Relaxed structures from a DFT study of an interstitial O2 molecule in amorphous In-Ga-Zn oxide (In:Ga:Zn = 1:3:2)

They can include metastable forms and reference structures, such as a clean host or a free molecule. Learned potentials proposed many of the starting structures, and made any amorphous part.

A periodic cell (Ga36In12O98Zn24, charge -2), relaxed in HSE06:
170
Lattice="12.8171 0 0 0 12.8171 0 0 0 12.8171" pbc="T T T"
Ga 3.288 10.241 0.117
O 2.847 12.004 0.333
O 12.507 10.773 0.426
O 4.917 9.431 0.544
Ga 0.005 5.092 0.616
Ga 2.894 5.061 0.724
O 11.615 6.45 0.661
O 6.348 7.035 0.796
Ga 9.712 0.561 0.886
O 12.505 3.257 0.927
Zn 4.472 7.565 0.937
O 5.965 12.226 0.984
Ga 4.355 2.694 1.171
In 0.355 8.935 1.176
Ga 9.393 9.048 1.253
Zn 6.28 10.326 1.538
Zn 7.745 3.322 1.646
O 2.404 9.501 1.574
O 8.285 1.299 1.68
O 4.323 4.478 1.716
O 1.416 5.334 1.732
O 9.017 7.279 1.709
Ga 12.51 12.169 1.681
Zn 2.655 0.09 2.009
O 11.092 9.089 2.009
Ga 6.629 0.688 2.082
O 8.142 10.088 2.068
O 10.774 12.645 2.238
O 6.019 2.459 2.3
O 3.44 1.748 2.442
Ga 7.316 6.995 2.351
O 0.748 0.681 2.49
Ga 0.062 2.381 2.527
O 3.813 6.893 2.601
In 10.983 6.932 2.594
O 0.504 7.726 2.831
O 8.852 4.256 2.936
O 11.676 5.051 3.036
O 6.564 5.455 3.095
O 5.035 10.438 3.101
Ga 3.214 10.162 3.164
O 0.086 11.047 3.207
O 11.171 2.206 3.277
Ga 4.678 5.401 3.4
Ga 2.252 7.429 3.418
Ga 10.483 3.855 3.636
Zn 0.674 5.151 3.623
O 2.715 11.846 3.619
O 6.083 0.376 3.811
O 0.963 3.26 3.818
O 7.22 8.169 3.789
Ga 8.235 9.712 3.929
Ga 10.826 0.508 4.006
In 11.498 9.724 4.026
Ga 5.697 2.188 4.301
In 2.742 2.45 4.3
Ga 7.724 4.695 4.368
O 10.522 7.805 4.351
O 2.731 8.915 4.372
O 4.43 3.662 4.463
O 2.128 5.97 4.536
Ga 5.578 11.527 4.456
Ga 1.012 12.158 4.516
O 9.719 10.607 4.586
O 7.207 10.865 4.903
O 7.225 3.004 4.97
O 9.373 0.657 5.09
O 4.852 6.193 5.118
O 12.175 0.077 5.154
O 1.916 0.934 5.327
O 10.057 4.008 5.394
Zn 6.373 7.369 5.353
O 7.713 5.912 5.673
O 12.593 9.248 5.741
O 4.739 1.409 5.886
O 12.638 5.86 5.922
Zn 11.626 7.493 5.865
Zn 1.723 9.345 5.967
O 4.723 11.272 6.034
O 1.561 11.259 6.117
In 8.625 11.811 6.125
In 8.915 2.371 6.154
Ga 1.615 6.034 6.299
In 3.199 12.563 6.432
In 4.555 4.814 6.551
Zn 12.64 1.022 6.836
O 2.487 4.466 6.877
O 9.067 8.607 6.949
In 11.432 4.522 6.97
Zn 8.801 6.56 7.027
O 2.103 7.658 7.013
O 6.272 8.29 7.043
O 10.504 8.599 7.121
O 7.625 0.973 7.205
Zn 5.687 10.098 7.216
Ga 5.871 1.736 7.282
O 11.353 2.428 7.341
Zn 11.965 10.255 7.301
O 5.806 3.568 7.561
O 10.212 11.233 7.641
O 7.416 10.926 7.684
O 9.021 3.441 7.896
O 10.471 6.147 7.893
O 1.407 1.694 7.962
Ga 1.641 3.487 8.265
O 4.461 6.277 8.25
Ga 3.222 7.768 8.449
Ga 8.853 10.056 8.423
O 12.496 12.499 8.4
O 0.143 4.513 8.462
O 3.066 12.298 8.507
O 3.976 9.471 8.578
Zn 7.319 3.977 8.717
O 7.826 5.857 8.733
In 6.282 7.174 8.716
O 12.467 8.999 8.766
Ga 10.347 2.631 8.903
Ga 11.02 7.843 8.889
O 5.63 1.083 8.959
Ga 1.353 0.129 9.095
Ga 10.786 12.151 9.238
In 7.73 0.651 9.379
O 9.929 0.965 9.475
O 9.41 8.703 9.528
O 2.749 3.723 9.739
Zn 4.011 0.727 9.796
Zn 9.55 5.656 9.766
Ga 3.36 10.763 9.838
O 8.851 11.496 9.83
O 2.54 6.865 9.89
Zn 3.865 5.321 10.02
O 7.638 2.675 10.186
O 10.416 3.898 10.279
Zn 12.375 4.852 10.282
O 11.345 6.65 10.296
O 1.565 11.3 10.303
Zn 0.295 9.789 10.38
O 2.239 1.068 10.64
O 11.549 11.089 10.556
O 6.336 7.699 10.669
O 4.582 11.928 10.834
O 5.508 4.814 10.886
O 0.144 2.867 10.984
Zn 8.303 8.423 11.08
Ga 1.988 2.866 11.186
O 3.477 9.517 11.251
O 7.196 0.153 11.393
Zn 6.163 3.053 11.414
Zn 9.04 3.11 11.549
O 8.807 6.522 11.459
Ga 1.735 7.048 11.508
Zn 5.46 9.208 11.467
Ga 8.167 11.435 11.533
O 0.786 5.431 11.759
O 0.727 8.522 11.933
O 7.289 9.916 11.889
Zn 1.434 12.493 11.919
In 6.893 5.902 11.983
Zn 10.631 7.113 12.018
Ga 5.498 0.019 12.13
Ga 10.986 10.718 12.204
Ga 12.058 2.085 12.344
O 10.045 9.086 12.34
O 5.096 1.815 12.468
O 10.238 1.911 12.552
O 3.216 6.588 12.571
O 2.835 3.356 12.736
O 7.616 3.954 12.658
O 9.568 11.809 12.712
O 12.693 0.434 12.781
